Relaxed surfaces of WGe2 (I4/mmm)

Miller indices refer to the conventional cell with roughly a = 3.3 Å, c = 8.2 Å. A slab's termination, or an adsorbate's site, needn't be the most stable one. Unless it was free, the lattice is the bulk crystal's, which may come from another functional.

A (001) slab (6 Ge and 3 W atoms), relaxed in RPBE:
9
Lattice="3.3616 0 0 0 3.3616 0 0 0 25.7786" pbc="T T F"
Ge 0 0 7.302
W 1.681 1.681 8.768
Ge 0 0 10.032
Ge 1.681 1.681 11.525
W 0 0 12.889
Ge 1.681 1.681 14.253
Ge 0 0 15.746
W 1.681 1.681 17.011
Ge 0 0 18.477

A (001) slab with C added as an adsorbate (1 C, 24 Ge and 12 W atoms), relaxed in RPBE with the first 20 atoms held:
37
Lattice="6.7231 0 0 0 6.7231 0 0 0 25.7786" pbc="T T F"
Ge 0 0 6.052
Ge 3.362 0 6.052
Ge 0 3.362 6.052
Ge 3.362 3.362 6.052
W 1.681 1.681 7.518
W 5.042 1.681 7.518
W 1.681 5.042 7.518
W 5.042 5.042 7.518
Ge 0 0 8.782
Ge 3.362 0 8.782
Ge 0 3.362 8.782
Ge 3.362 3.362 8.782
Ge 1.681 1.681 10.275
Ge 5.042 1.681 10.275
Ge 1.681 5.042 10.275
Ge 5.042 5.042 10.275
W 0 0 11.639
W 3.362 0 11.639
W 0 3.362 11.639
W 3.362 3.362 11.639
Ge 1.664 1.681 13.008
Ge 5.059 1.681 13.008
Ge 1.678 5.042 13.016
Ge 5.046 5.042 13.016
Ge 0 3.414 14.523
Ge 3.362 3.368 14.504
Ge 0 6.671 14.523
Ge 3.362 6.716 14.504
W 1.625 1.681 15.747
W 5.098 1.681 15.747
W 1.694 5.042 15.795
W 5.029 5.042 15.795
C 0 1.681 17.039
Ge 3.362 3.373 17.216
Ge 3.362 6.712 17.216
Ge 0 3.614 17.585
Ge 0 6.471 17.585

A (001) slab (24 Ge and 12 W atoms), relaxed in RPBE with the first 20 atoms held:
36
Lattice="6.7231 0 0 0 6.7231 0 0 0 25.7786" pbc="T T F"
Ge 0 0 6.052
Ge 3.362 0 6.052
Ge 0 3.362 6.052
Ge 3.362 3.362 6.052
W 1.681 1.681 7.518
W 5.042 1.681 7.518
W 1.681 5.042 7.518
W 5.042 5.042 7.518
Ge 0 0 8.782
Ge 3.362 0 8.782
Ge 0 3.362 8.782
Ge 3.362 3.362 8.782
Ge 1.681 1.681 10.275
Ge 5.042 1.681 10.275
Ge 1.681 5.042 10.275
Ge 5.042 5.042 10.275
W 0 0 11.639
W 3.362 0 11.639
W 0 3.362 11.639
W 3.362 3.362 11.639
Ge 1.679 1.681 13.005
Ge 5.044 1.681 13.005
Ge 1.681 5.042 13.006
Ge 5.042 5.042 13.006
Ge 0 3.366 14.497
Ge 3.362 3.362 14.5
Ge 0 6.718 14.497
Ge 3.362 6.722 14.5
W 1.675 1.681 15.756
W 5.048 1.681 15.756
W 1.679 5.042 15.765
W 5.044 5.042 15.765
Ge 0 0.012 17.241
Ge 3.362 0.006 17.231
Ge 0 3.35 17.241
Ge 3.362 3.356 17.231

A (001) slab with O added as an adsorbate (24 Ge, 1 O and 12 W atoms), relaxed in RPBE with the first 20 atoms held:
37
Lattice="6.7231 0 0 0 6.7231 0 0 0 25.7786" pbc="T T F"
Ge 0 0 6.052
Ge 3.362 0 6.052
Ge 0 3.362 6.052
Ge 3.362 3.362 6.052
W 1.681 1.681 7.518
W 5.042 1.681 7.518
W 1.681 5.042 7.518
W 5.042 5.042 7.518
Ge 0 0 8.782
Ge 3.362 0 8.782
Ge 0 3.362 8.782
Ge 3.362 3.362 8.782
Ge 1.681 1.681 10.275
Ge 5.042 1.681 10.275
Ge 1.681 5.042 10.275
Ge 5.042 5.042 10.275
W 0 0 11.639
W 3.362 0 11.639
W 0 3.362 11.639
W 3.362 3.362 11.639
Ge 1.687 1.681 12.982
Ge 5.043 1.681 13.014
Ge 1.684 5.042 13.015
Ge 5.034 5.042 13.004
Ge 3.361 0.004 14.516
Ge 3.361 3.357 14.516
Ge 6.718 3.371 14.491
Ge 6.718 6.714 14.491
W 5.083 5.042 15.642
W 1.635 1.681 15.719
W 5.017 1.681 15.919
W 1.738 5.042 15.938
Ge 6.702 3.389 17.232
Ge 6.702 6.696 17.232
Ge 3.247 0.145 17.299
Ge 3.247 3.217 17.299
O 1.989 1.681 17.858

A (001) slab with O added as an adsorbate (24 Ge, 1 O and 12 W atoms), relaxed in RPBE with the first 20 atoms held:
37
Lattice="6.7231 0 0 0 6.7231 0 0 0 25.7786" pbc="T T F"
Ge 0 0 6.052
Ge 3.362 0 6.052
Ge 0 3.362 6.052
Ge 3.362 3.362 6.052
W 1.681 1.681 7.518
W 5.042 1.681 7.518
W 1.681 5.042 7.518
W 5.042 5.042 7.518
Ge 0 0 8.782
Ge 3.362 0 8.782
Ge 0 3.362 8.782
Ge 3.362 3.362 8.782
Ge 1.681 1.681 10.275
Ge 5.042 1.681 10.275
Ge 1.681 5.042 10.275
Ge 5.042 5.042 10.275
W 0 0 11.639
W 3.362 0 11.639
W 0 3.362 11.639
W 3.362 3.362 11.639
Ge 1.683 1.619 13.022
Ge 5.04 1.619 13.022
Ge 1.683 5.104 13.022
Ge 5.04 5.104 13.022
Ge 0 3.362 14.434
Ge 3.362 3.362 14.422
Ge 0 0 14.717
Ge 3.362 0 14.698
W 1.693 1.773 15.755
W 5.03 1.773 15.755
W 1.693 4.95 15.755
W 5.03 4.95 15.755
Ge 0 3.362 17.116
Ge 3.362 3.362 17.121
Ge 1.838 0 17.733
Ge 4.886 0 17.733
O 3.362 0 18.77

A (001) slab with O added as an adsorbate (24 Ge, 1 O and 12 W atoms), relaxed in RPBE with the first 20 atoms held:
37
Lattice="6.7231 0 0 0 6.7231 0 0 0 25.7786" pbc="T T F"
Ge 0 0 6.052
Ge 3.362 0 6.052
Ge 0 3.362 6.052
Ge 3.362 3.362 6.052
W 1.681 1.681 7.518
W 5.042 1.681 7.518
W 1.681 5.042 7.518
W 5.042 5.042 7.518
Ge 0 0 8.782
Ge 3.362 0 8.782
Ge 0 3.362 8.782
Ge 3.362 3.362 8.782
Ge 1.681 1.681 10.275
Ge 5.042 1.681 10.275
Ge 1.681 5.042 10.275
Ge 5.042 5.042 10.275
W 0 0 11.639
W 3.362 0 11.639
W 0 3.362 11.639
W 3.362 3.362 11.639
Ge 1.681 1.681 12.985
Ge 5.042 1.681 13.029
Ge 1.681 5.042 13.029
Ge 5.042 5.042 12.987
Ge 0.023 0.023 14.562
Ge 3.339 0.023 14.562
Ge 0.023 3.339 14.562
Ge 3.339 3.339 14.562
W 5.042 5.042 15.579
W 5.042 1.681 15.806
W 1.681 5.042 15.806
W 1.681 1.681 16.102
Ge 3.617 3.617 17.422
Ge 6.468 3.617 17.422
Ge 3.617 6.468 17.422
Ge 6.468 6.468 17.422
O 1.681 1.681 17.854

A (001) slab (24 Ge and 12 W atoms), relaxed in RPBE with the first 20 atoms held:
36
Lattice="6.7231 0 0 0 6.7231 0 0 0 25.7786" pbc="T T F"
Ge 0 0 6.052
Ge 3.362 0 6.052
Ge 0 3.362 6.052
Ge 3.362 3.362 6.052
W 1.681 1.681 7.518
W 5.042 1.681 7.518
W 1.681 5.042 7.518
W 5.042 5.042 7.518
Ge 0 0 8.782
Ge 3.362 0 8.782
Ge 0 3.362 8.782
Ge 3.362 3.362 8.782
Ge 1.681 1.681 10.275
Ge 5.042 1.681 10.275
Ge 1.681 5.042 10.275
Ge 5.042 5.042 10.275
W 0 0 11.639
W 3.362 0 11.639
W 0 3.362 11.639
W 3.362 3.362 11.639
Ge 1.681 1.626 13.019
Ge 5.042 1.626 13.019
Ge 1.681 5.097 13.019
Ge 5.042 5.097 13.019
Ge 0 3.362 14.438
Ge 3.362 3.362 14.438
Ge 0 0 14.649
Ge 3.362 0 14.647
W 1.679 1.738 15.756
W 5.044 1.738 15.756
W 1.679 4.985 15.756
W 5.044 4.985 15.756
Ge 0 3.362 17.109
Ge 3.362 3.362 17.08
Ge 2.062 0 17.642
Ge 4.661 0 17.642
